Relaxed structures: Ca6ZrS8

In Ca6ZrS8, every Zr atom was replaced by Ti or Sn. Each began in the structure of Ca6ZrS8, and the atoms and the lattice relaxed within its symmetry.

Ca6ZrS8 (Fm-3m), relaxed in HSE06 (our DFT code):
{"group": "Fm-3m", "cell": {"a": 11.316}, "sites": [["Ca", "24d", 0, 0.25, 0.25], ["S", "8c", 0.25, 0.25, 0.25], ["S", "24e", 0, 0, 0.229], ["Zr", "4a", 0, 0, 0]]}

Ca6ZrS8 (Fm-3m), relaxed in LDA (VASP):
{"group": "Fm-3m", "cell": {"a": 11.064}, "sites": [["Ca", "24d", 0, 0.25, 0.25], ["S", "8c", 0.25, 0.25, 0.25], ["S", "24e", 0, 0, 0.232], ["Zr", "4a", 0, 0, 0]]}

Ca6ZrS8 (Fm-3m), relaxed in MS-B86bl (VASP):
{"group": "Fm-3m", "cell": {"a": 11.459}, "sites": [["Ca", "24d", 0, 0.25, 0.25], ["S", "8c", 0.25, 0.25, 0.25], ["S", "24e", 0, 0, 0.228], ["Zr", "4a", 0, 0, 0]]}

Ca6ZrS8 (Fm-3m), relaxed in SCAN (VASP):
{"group": "Fm-3m", "cell": {"a": 11.281}, "sites": [["Ca", "24d", 0, 0.25, 0.25], ["S", "8c", 0.25, 0.25, 0.25], ["S", "24e", 0, 0, 0.23], ["Zr", "4a", 0, 0, 0]]}

Ca6TiS8 (Fm-3m), relaxed in HSE06 (our DFT code):
{"group": "Fm-3m", "cell": {"a": 11.244}, "sites": [["Ca", "24d", 0, 0.25, 0.25], ["S", "8c", 0.25, 0.25, 0.25], ["S", "24e", 0, 0, 0.2209], ["Ti", "4a", 0, 0, 0]]}

Ca6SnS8 (Fm-3m), relaxed in PBEsol (our DFT code):
{"group": "Fm-3m", "cell": {"a": 11.224}, "sites": [["Ca", "24d", 0, 0.25, 0.25], ["S", "8c", 0.25, 0.25, 0.25], ["S", "24e", 0, 0, 0.231], ["Sn", "4a", 0, 0, 0]]}

Ca6SnS8 (Fm-3m), relaxed in LDA (VASP):
{"group": "Fm-3m", "cell": {"a": 11.105}, "sites": [["Ca", "24d", 0, 0.25, 0.25], ["S", "8c", 0.25, 0.25, 0.25], ["S", "24e", 0, 0, 0.2323], ["Sn", "4a", 0, 0, 0]]}

Ca6SnS8 (Fm-3m), relaxed in MS-B86bl (VASP):
{"group": "Fm-3m", "cell": {"a": 11.485}, "sites": [["Ca", "24d", 0, 0.25, 0.25], ["S", "8c", 0.25, 0.25, 0.25], ["S", "24e", 0, 0, 0.2276], ["Sn", "4a", 0, 0, 0]]}

Ca6SnS8 (Fm-3m), relaxed in SCAN (VASP):
{"group": "Fm-3m", "cell": {"a": 11.31}, "sites": [["Ca", "24d", 0, 0.25, 0.25], ["S", "8c", 0.25, 0.25, 0.25], ["S", "24e", 0, 0, 0.2296], ["Sn", "4a", 0, 0, 0]]}
